Relaxed structures from a DFT study of Ru on Al's site in Al2O3 (R-3c)

They can include metastable forms and reference structures, such as a clean host or a free molecule. Learned potentials proposed many of the starting structures, and made any amorphous part.

A periodic cell (Al75O114Ru, charge -1), relaxed in HSE06:
190
Lattice="4.7596 10.9917 -4.3321 7.1393 -9.6178 -4.3321 -11.8989 -1.374 -4.3321" pbc="T T T"
Al -0.002 -0.002 -11.085
Al -0.003 -2.75 -10.594
Al -2.376 1.371 -10.594
Al 2.383 1.372 -10.594
O -3.115 -5.391 -9.755
O -0.918 -4.148 -9.784
O -3.105 -2.867 -9.778
O -0.723 -1.257 -9.778
O -3.309 0.001 -9.778
O 1.468 -0.003 -9.755
O 6.216 0.002 -9.751
O -0.708 1.278 -9.784
O 1.655 2.853 -9.75
O 1.648 -2.86 -9.75
O 4.032 -1.26 -9.749
O 4.031 1.263 -9.749
O -3.107 2.856 -9.75
O -0.924 4.121 -9.749
O -3.116 5.374 -9.744
Al -4.764 -5.497 -8.902
Al 0.002 -5.495 -8.908
Al -2.379 -1.374 -8.904
Al 2.383 -1.378 -8.902
Al 7.139 -1.375 -8.91
Al -0.001 2.748 -8.908
Al 4.758 2.749 -8.907
Al -4.757 2.752 -8.902
Al -2.391 6.862 -8.905
Al -4.759 -8.246 -8.426
Al -2.384 -4.148 -8.45
Al 2.376 -4.12 -8.419
Al -4.779 0.017 -8.449
Al 0.025 0.009 -8.45
Al 4.761 0.001 -8.426
Al 9.52 0 -8.441
Al -2.379 4.116 -8.419
Al 2.377 4.118 -8.427
Al -4.759 8.246 -8.424
O -1.578 -2.715 -7.698
O -3.941 -1.398 -7.698
O -1.619 -0.01 -7.698
O -3.832 -9.62 -7.59
O -6.411 -8.355 -7.588
O -1.651 -8.358 -7.583
O -4.032 -6.764 -7.582
O 0.727 -6.757 -7.581
O -6.218 -5.503 -7.587
O -1.459 -5.512 -7.592
O 3.302 -5.486 -7.572
O -4.031 -4.243 -7.587
O 0.733 -4.238 -7.58
O 5.491 -4.232 -7.581
O -6.416 -2.638 -7.58
O 3.115 -2.635 -7.587
O 7.867 -2.638 -7.59
O 0.932 -1.37 -7.587
O 5.682 -1.376 -7.588
O 10.443 -1.375 -7.597
O -6.423 -0.102 -7.592
O 3.115 -0.111 -7.583
O 7.867 -0.113 -7.597
O -4.038 1.491 -7.587
O 0.744 1.492 -7.592
O 5.488 1.491 -7.59
O 10.248 1.487 -7.597
O 3.304 2.749 -7.583
O 8.061 2.75 -7.59
O -6.22 2.752 -7.583
O -1.455 2.753 -7.58
O -4.035 4.014 -7.587
O 0.729 4.007 -7.581
O 5.487 4.013 -7.58
O -6.409 5.608 -7.588
O -1.659 5.602 -7.572
O 3.109 5.601 -7.582
O -3.84 6.87 -7.581
O -6.408 8.131 -7.59
O -1.654 8.128 -7.578
O -4.027 9.729 -7.58
O 0.913 6.848 -7.546
Al 9.52 -2.745 -6.752
Al 7.142 1.372 -6.752
Al -7.138 -6.872 -6.737
Al -2.382 -6.873 -6.738
Al 2.375 -6.86 -6.731
Al -4.737 -2.74 -6.726
Al -0.017 -2.734 -6.726
Al 4.761 -2.746 -6.737
Al -7.14 1.377 -6.738
Al -2.383 1.351 -6.726
Al 2.384 1.373 -6.738
Al -4.761 5.495 -6.737
Al -0.005 5.486 -6.731
Al 4.758 5.498 -6.74
Al -2.376 9.618 -6.74
Al 2.383 -9.61 -6.262
Al -4.762 -5.489 -6.253
Al -0.001 -5.49 -6.263
Al 4.762 -5.497 -6.258
Al -7.132 -1.376 -6.263
Ru -2.379 -1.374 -6.347
Al 2.375 -1.38 -6.253
Al 7.14 -1.37 -6.262
Al -9.521 2.746 -6.262
Al -4.752 2.746 -6.253
Al -0.004 2.743 -6.263
Al 4.76 2.751 -6.262
Al -2.38 6.871 -6.258
Al 2.372 6.868 -6.262
Al 7.138 6.868 -6.258
O 6.387 0.121 -5.452
O 4.033 -9.729 -5.42
O 1.647 -8.131 -5.407
O 6.414 -8.133 -5.418
O -0.92 -6.872 -5.418
O 3.839 -6.864 -5.41
O -3.109 -5.629 -5.412
O 1.652 -5.613 -5.412
O 6.413 -5.609 -5.417
O -5.534 -4.037 -5.417
O -0.726 -4.017 -5.418
O 4.043 -4.013 -5.412
O -3.397 -2.877 -5.356
O 1.504 -2.775 -5.417
O -8.065 -2.746 -5.412
O 6.219 -2.746 -5.418
O -10.244 -1.483 -5.407
O -5.495 -1.484 -5.418
O -0.569 -1.504 -5.357
O 4.033 -1.487 -5.417
O -7.87 0.11 -5.418
O 1.67 0.122 -5.412
O -3.173 0.258 -5.356
O -10.44 1.373 -5.417
O -5.7 1.385 -5.412
O -0.917 1.379 -5.418
O 3.842 1.38 -5.418
O -7.875 2.636 -5.418
O 1.652 2.638 -5.418
O 6.409 2.646 -5.423
O -3.107 2.689 -5.417
O -5.487 4.235 -5.417
O -0.724 4.236 -5.412
O 4.03 4.233 -5.417
O -3.306 5.507 -5.412
O 1.459 5.491 -5.407
O 6.215 5.494 -5.417
O -0.734 6.756 -5.41
O 4.03 6.755 -5.418
O 1.65 8.356 -5.42
O 6.416 8.351 -5.41
O 3.838 9.615 -5.42
Al 4.76 -8.244 -4.578
Al -2.375 -4.131 -4.573
Al 2.393 -4.129 -4.573
Al -9.517 0 -4.575
Al -4.769 0 -4.573
Al 0.006 0.008 -4.573
Al 4.76 -0.002 -4.576
Al -2.38 4.135 -4.573
Al 2.38 4.119 -4.575
Al 4.76 8.243 -4.578
Al 2.378 -6.872 -4.092
Al -4.758 -2.771 -4.087
Al 0.02 -2.736 -4.087
Al 4.764 -2.745 -4.087
Al -7.14 1.378 -4.094
Al -2.399 1.384 -4.087
Al 2.384 1.373 -4.094
Al 0.003 5.495 -4.092
Al 4.759 5.496 -4.094
O 3.107 2.861 -3.251
O 3.104 5.38 -3.258
O 3.11 -5.387 -3.249
O 0.927 -4.123 -3.246
O -1.649 -2.868 -3.25
O 3.118 -2.865 -3.24
O -4.038 -1.26 -3.249
O 0.753 -1.26 -3.214
O -6.223 0.003 -3.25
O -1.451 0.005 -3.25
O 3.305 0.001 -3.249
O -4.044 1.281 -3.214
O 0.735 1.266 -3.25
O -1.652 2.864 -3.246
O 0.921 4.119 -3.248
Al -2.379 -1.374 -2.434
Al 2.391 -1.375 -2.399
Al -0.001 2.745 -2.408
Al 0.006 -0.007 -1.93

A periodic cell (Al75O114Ru, charge -2, net moment 1 μB), relaxed in HSE06:
190
Lattice="4.7596 10.9917 -4.3321 7.1393 -9.6178 -4.3321 -11.8989 -1.374 -4.3321" pbc="T T T"
Al -0.011 -0.008 -12.499
Al -0.041 -2.658 -10.559
Al 2.311 1.295 -10.565
Al -2.282 1.354 -10.564
O 1.647 -2.86 -9.765
O -3.3 -0.001 -9.762
O 1.65 2.857 -9.768
O -3.1 -5.384 -9.736
O -0.922 -4.127 -9.727
O -3.132 -2.871 -9.716
O 4.046 -1.278 -9.729
O 1.539 -0.006 -9.655
O 6.204 0.003 -9.738
O -0.769 1.336 -9.655
O 4.03 1.263 -9.741
O -3.11 2.861 -9.738
O -0.921 4.144 -9.73
O -3.108 5.379 -9.739
O -0.775 -1.335 -9.648
Al -4.754 -5.454 -8.9
Al -0.003 -5.488 -8.907
Al -2.376 -1.377 -8.883
Al 2.378 -1.372 -8.891
Al 7.081 -1.4 -8.897
Al -4.748 2.746 -8.91
Al -0.006 2.746 -8.892
Al 4.753 2.741 -8.915
Al -2.344 6.846 -8.9
Al -0.001 -0.001 -8.625
Al -4.799 -8.147 -8.432
Al -2.368 -4.118 -8.406
Al 2.376 -4.118 -8.426
Al 9.446 -0.109 -8.422
Al -4.75 0.001 -8.426
Al 4.751 0.008 -8.415
Al -2.382 4.113 -8.413
Al 2.377 4.117 -8.429
Al -4.664 8.229 -8.425
O -3.823 -9.577 -7.668
O 10.193 1.467 -7.664
O -6.387 8.091 -7.665
O -1.634 -8.348 -7.596
O -4.023 -6.736 -7.574
O 0.732 -6.75 -7.581
O -6.218 -5.486 -7.564
O -1.456 -5.504 -7.573
O 3.298 -5.489 -7.578
O -4.03 -4.23 -7.572
O 0.725 -4.233 -7.582
O 5.483 -4.229 -7.58
O -6.401 -2.635 -7.579
O 3.114 -2.646 -7.582
O 7.853 -2.647 -7.556
O -3.847 -1.374 -7.579
O 0.937 -1.378 -7.58
O 5.672 -1.378 -7.574
O -6.398 -0.111 -7.579
O -1.661 -0.123 -7.578
O 7.838 -0.123 -7.566
O -4.025 1.491 -7.586
O 0.723 1.498 -7.588
O 5.499 1.489 -7.578
O -6.208 2.741 -7.581
O 3.314 2.741 -7.602
O 8.047 2.758 -7.591
O -4.037 4.015 -7.575
O 0.729 4.023 -7.594
O 5.483 4.011 -7.583
O -6.415 5.586 -7.593
O -1.649 5.605 -7.576
O 3.104 5.599 -7.582
O -3.822 6.853 -7.572
O 0.917 6.859 -7.584
O -1.642 8.128 -7.565
O -6.424 -8.333 -7.536
O -1.673 -2.662 -7.529
O 10.418 -1.409 -7.51
O 3.146 -0.12 -7.546
O -1.469 2.785 -7.542
O -4.004 9.726 -7.535
Al 0.004 -2.721 -6.752
Al -2.356 1.363 -6.76
Al 2.36 1.367 -6.776
Al -7.144 -6.871 -6.712
Al -2.37 -6.889 -6.733
Al 2.378 -6.862 -6.737
Al 9.517 -2.761 -6.703
Al -4.75 -2.741 -6.728
Al 4.75 -2.748 -6.73
Al -7.128 1.374 -6.739
Al 7.153 1.389 -6.732
Al -4.784 5.497 -6.733
Al 0.001 5.486 -6.732
Al 4.752 5.489 -6.738
Al -2.379 9.622 -6.712
Al 2.374 -9.623 -6.268
Al -0.006 -5.484 -6.258
Al 4.775 -5.493 -6.254
Al -7.134 -1.381 -6.257
Al -2.362 -1.36 -6.253
Al 2.368 -1.367 -6.264
Al 0.01 2.733 -6.263
Al 4.761 2.739 -6.266
Al -9.516 2.753 -6.276
Al -4.747 2.75 -6.26
Al -2.388 6.863 -6.25
Al 2.364 6.879 -6.251
Al 7.144 6.868 -6.267
Al -4.753 -5.497 -6.25
Al 7.138 -1.371 -6.246
O 1.701 2.678 -5.495
O 4.001 -9.742 -5.431
O 1.644 -8.13 -5.42
O -0.918 -6.869 -5.419
O 3.807 -6.847 -5.414
O -3.101 -5.607 -5.416
O 1.64 -5.602 -5.412
O 6.416 -5.526 -5.41
O -5.468 -4.011 -5.407
O -0.73 -4.013 -5.406
O 4.031 -4.011 -5.412
O -7.995 -2.788 -5.413
O 1.465 -2.766 -5.434
O -3.302 -2.74 -5.403
O 6.208 -2.73 -5.404
O -5.487 -1.486 -5.411
O -0.718 -1.483 -5.411
O 4.027 -1.492 -5.405
O -7.826 0.128 -5.416
O -3.131 0.119 -5.434
O 1.669 0.121 -5.442
O 6.409 0.115 -5.411
O -10.433 1.394 -5.447
O -5.669 1.383 -5.413
O -0.944 1.375 -5.441
O 3.859 1.373 -5.416
O -7.861 2.641 -5.42
O -3.115 2.646 -5.407
O 6.413 2.638 -5.416
O -5.491 4.231 -5.415
O -0.72 4.227 -5.405
O 4.04 4.217 -5.417
O -3.308 5.489 -5.413
O 1.454 5.498 -5.415
O 6.223 5.488 -5.42
O -0.752 6.733 -5.404
O 4.023 6.7 -5.415
O 1.536 8.298 -5.412
O 6.429 8.342 -5.433
O 6.312 -7.933 -5.312
O -10.019 -1.486 -5.318
O 3.653 9.335 -5.315
Al 4.676 -8.237 -4.574
Al -2.38 -4.121 -4.567
Al 2.378 -4.115 -4.575
Al -4.753 -0.002 -4.573
Al 4.765 -0.005 -4.57
Al -9.461 0.068 -4.574
Al -2.378 4.123 -4.569
Al 2.379 4.123 -4.587
Al 4.777 8.156 -4.577
Al 0.017 0.031 -4.549
Al 2.363 -6.857 -4.088
Al -0.002 -2.751 -4.107
Al -4.752 -2.744 -4.079
Al 4.756 -2.747 -4.082
Al -7.116 1.385 -4.089
Al -2.394 1.386 -4.114
Al 2.418 1.394 -4.145
Al 0.002 5.488 -4.082
Al 4.759 5.469 -4.089
O 0.767 1.439 -3.491
O 0.918 -4.132 -3.252
O 0.794 -1.314 -3.326
O -1.539 0 -3.319
O -4.044 1.274 -3.254
O 3.135 2.87 -3.264
O 0.931 4.138 -3.252
O 3.106 -5.379 -3.246
O -1.659 -2.869 -3.245
O 3.116 -2.863 -3.247
O -4.036 -1.263 -3.247
O -6.213 0 -3.246
O 3.314 0.007 -3.245
O -1.657 2.867 -3.24
O 3.11 5.38 -3.246
Al -2.355 -1.356 -2.392
Al 2.366 -1.364 -2.404
Al 0.024 2.705 -2.434
Ru 0.02 0.03 -1.871

A periodic cell (Al75O114Ru, charge -3, net moment 2 μB), relaxed in HSE06:
190
Lattice="4.7596 10.9917 -4.3321 7.1393 -9.6178 -4.3321 -11.8989 -1.374 -4.3321" pbc="T T T"
Al -0.002 0.002 -11.104
Al -0.006 -2.746 -10.594
Al -2.367 1.366 -10.591
Al 2.387 1.374 -10.6
O -0.664 1.317 -9.864
O -3.114 -5.39 -9.754
O -0.913 -4.155 -9.799
O -3.098 -2.861 -9.777
O -0.708 -1.251 -9.805
O -3.326 0.001 -9.807
O 1.484 -0.004 -9.764
O 1.663 2.851 -9.753
O 1.648 -2.86 -9.749
O 4.031 -1.26 -9.745
O 6.214 0.002 -9.748
O 4.033 1.263 -9.75
O -3.104 2.85 -9.748
O -0.927 4.124 -9.749
O -3.131 5.36 -9.737
Al -4.76 -5.495 -8.894
Al 0 -5.491 -8.908
Al 2.386 -1.38 -8.898
Al 7.138 -1.375 -8.906
Al -2.362 -1.341 -8.852
Al -4.756 2.749 -8.896
Al -0.001 2.75 -8.919
Al 4.758 2.752 -8.908
Al -2.417 6.847 -8.9
Al -4.78 0.018 -8.458
Al 0.048 0.02 -8.484
Al -4.758 -8.244 -8.425
Al -2.384 -4.133 -8.45
Al 2.37 -4.118 -8.411
Al 4.763 0.002 -8.422
Al 9.518 -0.002 -8.448
Al -2.377 4.105 -8.409
Al 2.375 4.116 -8.427
Al -4.761 8.248 -8.424
O -1.602 0.115 -7.897
O -1.557 -2.719 -7.732
O -3.959 -1.384 -7.725
O -3.817 -9.622 -7.609
O -1.646 -8.356 -7.585
O -6.417 -8.349 -7.601
O -4.032 -6.766 -7.582
O 0.727 -6.753 -7.58
O -6.22 -5.507 -7.589
O -1.461 -5.509 -7.593
O 3.301 -5.479 -7.563
O -4.035 -4.246 -7.588
O 0.73 -4.233 -7.576
O 5.492 -4.23 -7.575
O -6.41 -2.634 -7.576
O 3.118 -2.633 -7.585
O 7.868 -2.638 -7.585
O 0.936 -1.362 -7.59
O 5.682 -1.375 -7.586
O 10.445 -1.376 -7.604
O -6.427 -0.1 -7.595
O 3.119 -0.11 -7.58
O 7.865 -0.115 -7.604
O -4.042 1.491 -7.585
O 0.757 1.497 -7.605
O 5.488 1.495 -7.592
O 10.247 1.488 -7.612
O 3.307 2.749 -7.583
O -6.222 2.752 -7.58
O -1.449 2.756 -7.577
O 8.06 2.753 -7.597
O -4.037 4.012 -7.584
O 0.729 4.006 -7.579
O 5.486 4.015 -7.579
O -6.408 5.607 -7.589
O -1.671 5.593 -7.556
O 3.107 5.596 -7.579
O -3.848 6.868 -7.578
O -6.405 8.132 -7.6
O -1.666 8.12 -7.566
O -4.022 9.729 -7.582
O 0.9 6.829 -7.501
Al -2.365 1.269 -6.751
Al 7.147 1.373 -6.757
Al -7.136 -6.874 -6.734
Al -2.383 -6.87 -6.738
Al 2.373 -6.857 -6.728
Al -4.691 -2.712 -6.716
Al -0.05 -2.707 -6.724
Al 4.763 -2.742 -6.73
Al 9.521 -2.739 -6.748
Al -7.137 1.376 -6.737
Al 2.384 1.373 -6.739
Al -4.765 5.49 -6.732
Al -0.013 5.473 -6.718
Al 4.754 5.498 -6.739
Al -2.375 9.617 -6.738
Al 2.383 -9.608 -6.263
Al -0.001 -5.479 -6.264
Al 4.764 -5.495 -6.254
Al -7.126 -1.385 -6.264
Ru -2.367 -1.357 -6.304
Al 7.149 -1.363 -6.251
Al -0.013 2.738 -6.273
Al -9.52 2.75 -6.26
Al 4.761 2.75 -6.261
Al -2.382 6.87 -6.251
Al 2.362 6.864 -6.257
Al 7.134 6.863 -6.256
Al -4.768 -5.471 -6.24
Al 2.369 -1.384 -6.247
Al -4.733 2.736 -6.244
O 6.374 0.125 -5.467
O 4.032 -9.73 -5.424
O 1.644 -8.13 -5.404
O 6.416 -8.131 -5.421
O -0.915 -6.869 -5.419
O 3.838 -6.86 -5.409
O -3.108 -5.649 -5.408
O 1.652 -5.613 -5.408
O 6.417 -5.607 -5.417
O -5.598 -4.066 -5.412
O -0.726 -4.019 -5.413
O 4.05 -4.012 -5.408
O 1.522 -2.786 -5.413
O -8.074 -2.747 -5.408
O 6.222 -2.742 -5.415
O -10.243 -1.481 -5.407
O -5.503 -1.491 -5.412
O 4.033 -1.488 -5.414
O -7.869 0.108 -5.42
O 1.675 0.126 -5.411
O -10.438 1.375 -5.421
O -5.703 1.382 -5.408
O -0.913 1.378 -5.425
O 3.842 1.381 -5.418
O -7.874 2.636 -5.417
O 1.649 2.637 -5.42
O -3.105 2.711 -5.404
O 6.404 2.651 -5.423
O -5.487 4.233 -5.414
O -0.722 4.235 -5.405
O 4.028 4.231 -5.416
O -3.31 5.512 -5.405
O 1.459 5.485 -5.393
O 6.212 5.49 -5.414
O -0.741 6.752 -5.395
O 4.027 6.752 -5.418
O 6.415 8.346 -5.408
O 1.648 8.356 -5.417
O 3.836 9.613 -5.425
O -3.492 -3.011 -5.32
O -0.514 -1.508 -5.329
O -3.191 0.305 -5.326
Al 4.758 -8.242 -4.581
Al -2.377 -4.137 -4.574
Al 2.4 -4.13 -4.572
Al -9.514 0.002 -4.58
Al -4.766 -0.017 -4.575
Al 0.001 0.012 -4.577
Al 4.764 -0.003 -4.575
Al -2.381 4.142 -4.571
Al 2.378 4.115 -4.573
Al 4.759 8.242 -4.581
Al 2.377 -6.871 -4.09
Al -4.777 -2.81 -4.076
Al 0.027 -2.735 -4.083
Al 4.772 -2.741 -4.076
Al -7.135 1.378 -4.094
Al -2.411 1.4 -4.092
Al 2.385 1.37 -4.095
Al 0.005 5.495 -4.083
Al 4.758 5.493 -4.09
O 0.736 1.266 -3.251
O 3.107 2.86 -3.251
O 3.104 5.379 -3.256
O 3.109 -5.389 -3.247
O 0.929 -4.126 -3.24
O -1.653 -2.876 -3.248
O 3.123 -2.867 -3.233
O -4.049 -1.271 -3.248
O 0.76 -1.262 -3.195
O -6.224 0.001 -3.247
O -1.45 0.011 -3.249
O 3.306 -0.001 -3.248
O -4.049 1.286 -3.194
O -1.651 2.869 -3.241
O 0.922 4.117 -3.244
Al -2.383 -1.376 -2.452
Al 2.394 -1.376 -2.396
Al 0 2.743 -2.408
Al 0.005 -0.01 -1.932

A periodic cell (Al75O114Ru, charge -3, net moment 2 μB), relaxed in HSE06:
190
Lattice="4.7596 10.9917 -4.3321 7.1393 -9.6178 -4.3321 -11.8989 -1.374 -4.3321" pbc="T T T"
Al 0.001 -0.006 -10.962
Al 0.003 -2.769 -10.629
Al -2.392 1.373 -10.629
Al 2.393 1.376 -10.629
O -0.807 -1.355 -9.908
O 1.574 -0.032 -9.908
O -0.762 1.368 -9.908
O -0.919 -4.145 -9.76
O -3.113 -2.873 -9.752
O 1.669 -2.89 -9.77
O 4.041 -1.27 -9.752
O -3.33 -0.009 -9.77
O 4.046 1.265 -9.76
O -3.122 2.86 -9.76
O 1.665 2.88 -9.77
O -0.924 4.123 -9.752
O -3.107 -5.389 -9.746
O 6.218 -0.007 -9.746
O -3.106 5.377 -9.746
Al -4.756 -5.517 -8.898
Al 0.005 -5.504 -8.904
Al -2.321 -1.355 -8.939
Al 7.152 -1.371 -8.898
Al 2.33 -1.344 -8.939
Al -4.761 2.74 -8.904
Al -0.005 2.679 -8.939
Al 4.761 2.745 -8.904
Al -2.392 6.869 -8.898
Al -4.762 -8.275 -8.426
Al -2.391 -4.127 -8.438
Al 2.397 -4.109 -8.417
Al -4.749 -0.03 -8.418
Al 4.766 -0.018 -8.438
Al 9.544 0.002 -8.426
Al -2.371 4.125 -8.438
Al 2.357 4.119 -8.417
Al -4.777 8.254 -8.426
Ru 0.001 -0.006 -8.043
O -3.819 -9.623 -7.606
O -1.639 -8.352 -7.584
O -6.442 -8.329 -7.638
O -4.038 -6.769 -7.578
O 0.73 -6.784 -7.58
O -6.217 -5.501 -7.58
O -1.463 -5.509 -7.592
O 3.307 -5.506 -7.583
O -4.041 -4.261 -7.581
O 0.733 -4.297 -7.582
O 5.52 -4.26 -7.576
O -6.441 -2.659 -7.576
O -1.676 -2.66 -7.601
O 3.246 -2.714 -7.582
O 7.869 -2.644 -7.58
O -3.965 -1.463 -7.582
O 5.707 -1.38 -7.581
O 10.431 -1.426 -7.638
O -6.414 -0.119 -7.583
O 3.138 -0.132 -7.601
O 7.878 -0.124 -7.578
O -4.08 1.505 -7.582
O 5.499 1.476 -7.592
O 10.24 1.493 -7.606
O 8.049 2.746 -7.584
O -6.232 2.752 -7.58
O -1.458 2.773 -7.601
O 3.351 2.772 -7.582
O -4.032 4.014 -7.592
O 5.507 4.013 -7.58
O 0.724 4.157 -7.582
O -6.406 5.587 -7.584
O -1.662 5.622 -7.581
O 3.112 5.606 -7.583
O -3.835 6.873 -7.578
O 0.926 6.899 -7.576
O -6.416 8.111 -7.606
O -1.648 8.126 -7.58
O -3.984 9.735 -7.638
O 1.146 -1.715 -7.546
O -2.05 -0.143 -7.546
O 0.909 1.839 -7.546
Al -0.023 -2.808 -6.753
Al -2.412 1.416 -6.753
Al 2.44 1.373 -6.753
Al -7.136 -6.88 -6.745
Al -2.381 -6.876 -6.74
Al 2.386 -6.881 -6.746
Al -4.813 -2.796 -6.737
Al 4.825 -2.781 -6.737
Al 9.523 -2.751 -6.745
Al -7.144 1.366 -6.746
Al 7.141 1.365 -6.74
Al -4.757 5.491 -6.74
Al 4.763 5.495 -6.746
Al -0.007 5.558 -6.737
Al -2.382 9.611 -6.745
Al 2.381 -9.621 -6.252
Al -4.755 -5.516 -6.252
Al 0.006 -5.519 -6.259
Al 4.766 -5.517 -6.259
Al 2.453 -1.48 -6.289
Al -7.153 -1.378 -6.259
Al -2.5 -1.393 -6.289
Al 7.151 -1.371 -6.252
Al -9.515 2.74 -6.252
Al -4.774 2.746 -6.259
Al 4.773 2.753 -6.259
Al 0.051 2.854 -6.289
Al -2.392 6.868 -6.252
Al 2.391 6.875 -6.259
Al 7.138 6.862 -6.252
Al 0.001 -0.006 -5.754
O 3.995 -9.742 -5.383
O 1.647 -8.137 -5.414
O 6.418 -8.126 -5.423
O -0.916 -6.873 -5.416
O 3.833 -6.886 -5.427
O -3.099 -5.596 -5.426
O 1.659 -5.624 -5.416
O 6.415 -5.605 -5.421
O -5.501 -4.027 -5.414
O -0.724 -4.04 -5.428
O 4.048 -4.038 -5.395
O -8.054 -2.761 -5.421
O -3.332 -2.771 -5.411
O 1.476 -2.779 -5.359
O 6.235 -2.761 -5.414
O -0.795 -1.568 -5.433
O -10.239 -1.504 -5.423
O -5.513 -1.495 -5.395
O 4.063 -1.511 -5.411
O -7.872 0.115 -5.427
O -3.137 0.103 -5.359
O 1.752 0.085 -5.433
O 6.393 0.104 -5.426
O -10.426 1.403 -5.383
O -5.692 1.367 -5.416
O 3.858 1.382 -5.428
O -0.953 1.464 -5.433
O -7.863 2.634 -5.414
O -3.129 2.639 -5.428
O 6.406 2.632 -5.416
O 1.666 2.657 -5.359
O -5.486 4.221 -5.416
O 4.038 4.238 -5.416
O -0.726 4.263 -5.411
O -3.29 5.473 -5.426
O 1.47 5.514 -5.395
O 6.22 5.484 -5.414
O -0.73 6.769 -5.414
O 4.044 6.752 -5.427
O 1.644 8.347 -5.421
O 6.436 8.32 -5.383
O 3.825 9.61 -5.423
Al 4.785 -8.265 -4.596
Al -2.361 -4.118 -4.572
Al 2.378 -4.14 -4.551
Al -9.542 -0.02 -4.596
Al -4.767 0.002 -4.551
Al 4.743 0.003 -4.572
Al -2.378 4.095 -4.572
Al 2.393 4.119 -4.551
Al 4.762 8.265 -4.596
Al 2.39 -6.882 -4.099
Al 4.752 -2.766 -4.09
Al -4.763 -2.741 -4.09
Al 0.028 -2.68 -4.064
Al -2.327 1.307 -4.064
Al -7.147 1.363 -4.099
Al 2.303 1.353 -4.064
Al 0.016 5.487 -4.09
Al 4.762 5.5 -4.099
O -1.65 -2.87 -3.253
O 3.307 -0.005 -3.253
O -1.653 2.856 -3.253
O 3.108 -5.396 -3.248
O 0.925 -4.139 -3.241
O 3.124 -2.883 -3.232
O -4.051 -1.272 -3.232
O 0.769 -1.34 -3.163
O -6.219 -0.002 -3.248
O -1.537 -0.004 -3.163
O -4.039 1.26 -3.241
O 0.773 1.325 -3.163
O 3.119 2.859 -3.241
O 0.932 4.136 -3.232
O 3.116 5.379 -3.248
Al -2.38 -1.372 -2.395
Al 2.375 -1.386 -2.395
Al 0.009 2.739 -2.395
Al 0.001 -0.006 -2.12
